Relaxed structures from a DFT study of the step SiCl2(g) + Cl* → SiCl3* (at a surface Si atom) on Cl-covered Si(001)-2×1

They can include metastable forms, forms that only their symmetry keeps from distorting, and reference structures, such as a clean host or a free molecule. Many lattices were held, and may come from another functional. Learned potentials proposed many of the starting structures, and made any amorphous part.

A slab (18 Cl, 32 H and 113 Si atoms), relaxed in r2SCAN+rVV10 with the first 64 atoms held:
163
Lattice="15.3748 0 0 0 15.3748 0 0 0 22" pbc="T T F"
H 1.922 0.789 4.75
H 5.766 0.789 4.75
H 9.609 0.789 4.75
H 13.453 0.789 4.75
H 1.922 3.055 4.75
H 5.766 3.055 4.75
H 9.609 3.055 4.75
H 13.453 3.055 4.75
H 1.922 4.633 4.75
H 5.766 4.633 4.75
H 9.609 4.633 4.75
H 13.453 4.633 4.75
H 1.922 6.899 4.75
H 5.766 6.899 4.75
H 9.609 6.899 4.75
H 13.453 6.899 4.75
H 1.922 8.476 4.75
H 5.766 8.476 4.75
H 9.609 8.476 4.75
H 13.453 8.476 4.75
H 1.922 10.742 4.75
H 5.766 10.742 4.75
H 9.609 10.742 4.75
H 13.453 10.742 4.75
H 1.922 12.32 4.75
H 5.766 12.32 4.75
H 9.609 12.32 4.75
H 13.453 12.32 4.75
H 1.922 14.586 4.75
H 5.766 14.586 4.75
H 9.609 14.586 4.75
H 13.453 14.586 4.75
Si 1.922 1.922 5.718
Si 5.766 1.922 5.718
Si 9.609 1.922 5.718
Si 13.453 1.922 5.718
Si 1.922 5.766 5.718
Si 5.766 5.766 5.718
Si 9.609 5.766 5.718
Si 13.453 5.766 5.718
Si 1.922 9.609 5.718
Si 5.766 9.609 5.718
Si 9.609 9.609 5.718
Si 13.453 9.609 5.718
Si 1.922 13.453 5.718
Si 5.766 13.453 5.718
Si 9.609 13.453 5.718
Si 13.453 13.453 5.718
Si 0 1.922 7.077
Si 3.844 1.922 7.077
Si 7.687 1.922 7.077
Si 11.531 1.922 7.077
Si 0 5.766 7.077
Si 3.844 5.766 7.077
Si 7.687 5.766 7.077
Si 11.531 5.766 7.077
Si 0 9.609 7.077
Si 3.844 9.609 7.077
Si 7.687 9.609 7.077
Si 11.531 9.609 7.077
Si 0 13.453 7.077
Si 3.844 13.453 7.077
Si 7.687 13.453 7.077
Si 11.531 13.453 7.077
Si 3.875 0 8.429
Si 7.657 0.001 8.429
Si 11.571 -0.002 8.421
Si 15.349 0 8.427
Si 3.88 3.847 8.439
Si 7.653 3.846 8.44
Si 11.559 3.843 8.428
Si 15.352 3.846 8.437
Si 3.879 7.686 8.443
Si 7.65 7.685 8.44
Si 11.548 7.688 8.438
Si 15.35 7.686 8.434
Si 3.876 11.529 8.434
Si 7.652 11.53 8.433
Si 11.555 11.53 8.429
Si 15.342 11.532 8.429
Si 1.923 0.002 9.708
Si 9.61 3.843 9.711
Si 1.932 3.854 9.723
Si 1.927 7.684 9.722
Si 9.594 7.68 9.729
Si 1.92 11.534 9.706
Si 9.604 11.523 9.709
Si 9.62 15.371 9.688
Si 5.763 0.004 9.862
Si 13.45 3.839 9.855
Si 5.765 3.862 9.89
Si 5.767 7.678 9.895
Si 13.45 7.691 9.853
Si 5.765 11.52 9.876
Si 13.447 11.538 9.854
Si 13.459 15.372 9.854
Si 1.925 1.922 11.03
Si 9.626 1.908 11.008
Si 1.913 9.616 11.028
Si 9.581 9.61 11.045
Si 1.921 13.455 11.026
Si 9.623 13.456 11.007
Si 1.943 5.77 11.064
Si 9.593 5.751 11.052
Si 13.458 1.913 11.246
Si 13.442 5.765 11.237
Si 13.44 9.618 11.239
Si 5.763 1.925 11.26
Si 5.769 5.772 11.331
Si 5.764 9.601 11.293
Si 5.763 13.454 11.251
Si 13.459 13.457 11.254
Si 0.089 1.915 12.499
Si 3.748 1.924 12.517
Si 7.796 1.909 12.473
Si 11.451 1.91 12.494
Si 0.07 5.757 12.484
Si 11.442 5.772 12.5
Si 0.07 9.629 12.491
Si 3.731 9.611 12.521
Si 11.431 9.617 12.488
Si 0.095 13.454 12.509
Si 3.75 13.458 12.503
Si 7.791 13.462 12.469
Si 11.445 13.464 12.496
Si 3.748 5.783 12.606
Si 7.801 5.759 12.587
Si 7.776 9.61 12.572
Si 0.711 0.001 13.72
Si 3.129 -0.001 13.723
Si 10.815 0.001 13.718
Si 0.676 3.843 13.709
Si 3.089 3.824 13.746
Si 8.457 3.78 13.726
Si 10.863 3.839 13.699
Si 0.628 7.689 13.682
Si 10.854 7.702 13.725
Si 0.711 11.533 13.725
Si 3.132 11.542 13.721
Si 10.837 11.541 13.699
Si 8.425 11.574 13.71
Si 8.397 15.368 13.702
Si 3.028 7.73 13.758
Si 8.435 7.695 13.797
Cl 15.335 3.843 15.636
Cl 11.578 3.852 15.628
Cl 5.992 6.022 15.604
Cl 15.266 7.677 15.6
Cl 11.709 7.753 15.594
Cl 11.541 11.538 15.632
Cl 3.873 11.578 15.64
Cl 7.648 15.317 15.615
Cl 0.003 0.001 15.651
Cl 11.512 0.001 15.653
Cl 7.935 3.414 15.681
Cl 3.665 3.7 15.719
Cl 0.013 11.529 15.659
Cl 7.813 11.767 15.66
Cl 3.827 15.352 15.657
Cl 3.4 7.952 15.768
Si 7.52 7.342 15.935
Cl 6.706 8.926 16.902
Cl 8.87 6.473 17.179

A slab (18 Cl, 32 H and 113 Si atoms), relaxed in rev-vdW-DF2 with the first 64 atoms held:
163
Lattice="15.3748 0 0 0 15.3748 0 0 0 22" pbc="T T F"
H 1.922 0.789 4.75
H 5.766 0.789 4.75
H 9.609 0.789 4.75
H 13.453 0.789 4.75
H 1.922 3.055 4.75
H 5.766 3.055 4.75
H 9.609 3.055 4.75
H 13.453 3.055 4.75
H 1.922 4.633 4.75
H 5.766 4.633 4.75
H 9.609 4.633 4.75
H 13.453 4.633 4.75
H 1.922 6.899 4.75
H 5.766 6.899 4.75
H 9.609 6.899 4.75
H 13.453 6.899 4.75
H 1.922 8.476 4.75
H 5.766 8.476 4.75
H 9.609 8.476 4.75
H 13.453 8.476 4.75
H 1.922 10.742 4.75
H 5.766 10.742 4.75
H 9.609 10.742 4.75
H 13.453 10.742 4.75
H 1.922 12.32 4.75
H 5.766 12.32 4.75
H 9.609 12.32 4.75
H 13.453 12.32 4.75
H 1.922 14.586 4.75
H 5.766 14.586 4.75
H 9.609 14.586 4.75
H 13.453 14.586 4.75
Si 1.922 1.922 5.718
Si 5.766 1.922 5.718
Si 9.609 1.922 5.718
Si 13.453 1.922 5.718
Si 1.922 5.766 5.718
Si 5.766 5.766 5.718
Si 9.609 5.766 5.718
Si 13.453 5.766 5.718
Si 1.922 9.609 5.718
Si 5.766 9.609 5.718
Si 9.609 9.609 5.718
Si 13.453 9.609 5.718
Si 1.922 13.453 5.718
Si 5.766 13.453 5.718
Si 9.609 13.453 5.718
Si 13.453 13.453 5.718
Si 0 1.922 7.077
Si 3.844 1.922 7.077
Si 7.687 1.922 7.077
Si 11.531 1.922 7.077
Si 0 5.766 7.077
Si 3.844 5.766 7.077
Si 7.687 5.766 7.077
Si 11.531 5.766 7.077
Si 0 9.609 7.077
Si 3.844 9.609 7.077
Si 7.687 9.609 7.077
Si 11.531 9.609 7.077
Si 0 13.453 7.077
Si 3.844 13.453 7.077
Si 7.687 13.453 7.077
Si 11.531 13.453 7.077
Si 3.874 0 8.441
Si 7.657 0.001 8.44
Si 11.57 -0.001 8.433
Si 15.349 0 8.439
Si 11.559 3.843 8.439
Si 15.354 3.847 8.449
Si 11.547 7.687 8.45
Si 15.351 7.686 8.446
Si 3.875 11.529 8.446
Si 7.651 11.53 8.445
Si 11.555 11.53 8.44
Si 15.343 11.532 8.44
Si 3.88 3.847 8.451
Si 7.653 3.846 8.451
Si 3.878 7.686 8.455
Si 7.65 7.685 8.451
Si 1.923 0.002 9.73
Si 9.61 3.843 9.733
Si 1.933 3.855 9.748
Si 1.927 7.683 9.748
Si 1.919 11.534 9.729
Si 9.603 11.523 9.731
Si 9.619 15.371 9.711
Si 9.593 7.68 9.754
Si 5.763 0.004 9.88
Si 13.45 3.839 9.873
Si 5.765 3.863 9.909
Si 5.767 7.677 9.914
Si 13.45 7.691 9.871
Si 5.764 11.519 9.896
Si 13.447 11.54 9.872
Si 13.459 15.372 9.873
Si 9.626 1.909 11.043
Si 9.622 13.457 11.04
Si 1.925 1.922 11.064
Si 1.946 5.77 11.102
Si 9.591 5.75 11.087
Si 1.912 9.617 11.064
Si 9.581 9.611 11.079
Si 1.921 13.455 11.061
Si 5.764 1.925 11.287
Si 13.458 1.913 11.273
Si 13.442 5.765 11.261
Si 5.763 9.6 11.322
Si 13.441 9.619 11.264
Si 5.762 13.454 11.279
Si 13.459 13.457 11.281
Si 5.769 5.772 11.359
Si 0.084 1.914 12.542
Si 7.792 1.91 12.516
Si 11.456 1.911 12.537
Si 0.064 5.755 12.525
Si 11.447 5.774 12.54
Si 0.063 9.63 12.533
Si 11.437 9.62 12.528
Si 3.753 13.459 12.546
Si 7.786 13.463 12.51
Si 11.448 13.467 12.537
Si 3.753 1.924 12.557
Si 7.796 5.761 12.63
Si 3.734 9.611 12.565
Si 7.772 9.611 12.612
Si 0.09 13.454 12.551
Si 3.754 5.785 12.653
Si 10.869 3.841 13.75
Si 0.619 7.689 13.731
Si 10.842 11.543 13.749
Si 0.707 0 13.773
Si 3.133 0 13.775
Si 10.819 0.002 13.771
Si 0.67 3.842 13.761
Si 3.091 3.823 13.796
Si 8.456 3.781 13.778
Si 3.026 7.732 13.811
Si 8.439 7.698 13.843
Si 10.862 7.705 13.773
Si 0.706 11.534 13.777
Si 3.134 11.544 13.774
Si 8.423 11.575 13.759
Si 8.392 15.368 13.754
Cl 5.979 6.017 15.621
Cl 11.53 0 15.718
Cl 15.362 0.001 15.717
Cl 7.929 3.404 15.748
Cl 15.322 3.843 15.703
Cl 11.6 3.851 15.691
Cl 15.247 7.673 15.663
Cl 11.72 7.758 15.658
Cl 11.557 11.54 15.696
Cl 15.369 11.529 15.724
Cl 3.886 11.585 15.707
Cl 7.803 11.77 15.724
Cl 7.626 15.313 15.677
Cl 3.842 15.356 15.722
Cl 3.674 3.687 15.784
Cl 3.389 7.959 15.839
Si 7.519 7.343 15.987
Cl 6.696 8.928 16.976
Cl 8.871 6.451 17.24

A slab (18 Cl, 32 H and 113 Si atoms), relaxed in PBEsol with the first 64 atoms held:
163
Lattice="15.3748 0 0 0 15.3748 0 0 0 22" pbc="T T F"
H 1.922 0.789 4.75
H 5.766 0.789 4.75
H 9.609 0.789 4.75
H 13.453 0.789 4.75
H 1.922 3.055 4.75
H 5.766 3.055 4.75
H 9.609 3.055 4.75
H 13.453 3.055 4.75
H 1.922 4.633 4.75
H 5.766 4.633 4.75
H 9.609 4.633 4.75
H 13.453 4.633 4.75
H 1.922 6.899 4.75
H 5.766 6.899 4.75
H 9.609 6.899 4.75
H 13.453 6.899 4.75
H 1.922 8.476 4.75
H 5.766 8.476 4.75
H 9.609 8.476 4.75
H 13.453 8.476 4.75
H 1.922 10.742 4.75
H 5.766 10.742 4.75
H 9.609 10.742 4.75
H 13.453 10.742 4.75
H 1.922 12.32 4.75
H 5.766 12.32 4.75
H 9.609 12.32 4.75
H 13.453 12.32 4.75
H 1.922 14.586 4.75
H 5.766 14.586 4.75
H 9.609 14.586 4.75
H 13.453 14.586 4.75
Si 1.922 1.922 5.718
Si 5.766 1.922 5.718
Si 9.609 1.922 5.718
Si 13.453 1.922 5.718
Si 1.922 5.766 5.718
Si 5.766 5.766 5.718
Si 9.609 5.766 5.718
Si 13.453 5.766 5.718
Si 1.922 9.609 5.718
Si 5.766 9.609 5.718
Si 9.609 9.609 5.718
Si 13.453 9.609 5.718
Si 1.922 13.453 5.718
Si 5.766 13.453 5.718
Si 9.609 13.453 5.718
Si 13.453 13.453 5.718
Si 0 1.922 7.077
Si 3.844 1.922 7.077
Si 7.687 1.922 7.077
Si 11.531 1.922 7.077
Si 0 5.766 7.077
Si 3.844 5.766 7.077
Si 7.687 5.766 7.077
Si 11.531 5.766 7.077
Si 0 9.609 7.077
Si 3.844 9.609 7.077
Si 7.687 9.609 7.077
Si 11.531 9.609 7.077
Si 0 13.453 7.077
Si 3.844 13.453 7.077
Si 7.687 13.453 7.077
Si 11.531 13.453 7.077
Si 3.876 0 8.429
Si 7.655 0 8.429
Si 11.573 -0.001 8.421
Si 15.348 0 8.427
Si 3.882 3.847 8.439
Si 7.651 3.846 8.439
Si 11.56 3.843 8.428
Si 15.351 3.847 8.437
Si 3.881 7.686 8.442
Si 7.648 7.685 8.439
Si 11.548 7.687 8.438
Si 15.349 7.686 8.433
Si 3.877 11.529 8.434
Si 7.65 11.53 8.433
Si 11.556 11.53 8.428
Si 15.341 11.532 8.428
Si 1.924 0.003 9.708
Si 9.609 3.844 9.711
Si 1.932 3.855 9.723
Si 1.927 7.683 9.721
Si 9.593 7.678 9.73
Si 1.92 11.534 9.706
Si 9.603 11.523 9.709
Si 9.62 15.37 9.686
Si 5.763 0.004 9.861
Si 13.45 3.839 9.854
Si 5.766 3.863 9.889
Si 5.768 7.678 9.893
Si 13.45 7.69 9.852
Si 5.765 11.52 9.876
Si 13.447 11.538 9.853
Si 13.46 15.371 9.852
Si 1.925 1.923 11.032
Si 9.625 1.908 11.011
Si 1.913 9.617 11.03
Si 9.579 9.61 11.048
Si 1.921 13.456 11.029
Si 9.622 13.456 11.01
Si 1.945 5.771 11.067
Si 9.588 5.75 11.058
Si 13.458 1.913 11.241
Si 13.441 5.766 11.232
Si 13.44 9.618 11.234
Si 5.762 13.455 11.248
Si 13.459 13.457 11.249
Si 5.763 1.925 11.255
Si 5.77 5.773 11.327
Si 5.765 9.601 11.289
Si 0.086 1.916 12.498
Si 3.752 1.925 12.514
Si 7.791 1.909 12.472
Si 11.453 1.91 12.491
Si 0.067 5.757 12.482
Si 11.443 5.773 12.498
Si 0.066 9.629 12.488
Si 3.734 9.613 12.518
Si 11.433 9.616 12.486
Si 0.09 13.454 12.506
Si 3.753 13.459 12.503
Si 7.786 13.463 12.468
Si 11.448 13.464 12.494
Si 3.754 5.785 12.602
Si 7.794 5.761 12.592
Si 7.774 9.609 12.57
Si 0.712 0.001 13.715
Si 3.126 0.001 13.718
Si 10.813 0.001 13.712
Si 0.68 3.843 13.705
Si 3.088 3.827 13.736
Si 8.458 3.781 13.721
Si 10.86 3.838 13.692
Si 0.632 7.69 13.678
Si 3.029 7.731 13.749
Si 10.851 7.702 13.722
Si 0.71 11.534 13.718
Si 3.125 11.543 13.716
Si 10.835 11.54 13.695
Si 8.427 11.573 13.704
Si 8.4 15.369 13.698
Si 8.438 7.696 13.795
Cl 11.566 3.842 15.63
Cl 15.355 3.843 15.643
Cl 5.997 6.015 15.594
Cl 15.283 7.68 15.607
Cl 11.699 7.751 15.601
Cl 11.526 11.537 15.638
Cl 7.669 15.323 15.624
Cl 0.017 0.001 15.656
Cl 11.499 0.001 15.656
Cl 7.949 3.424 15.686
Cl 3.662 3.715 15.716
Cl 0.023 11.53 15.661
Cl 3.837 11.578 15.651
Cl 7.822 11.757 15.664
Cl 3.81 15.358 15.662
Cl 3.407 7.943 15.763
Si 7.527 7.339 15.939
Cl 6.714 8.927 16.918
Cl 8.875 6.467 17.195
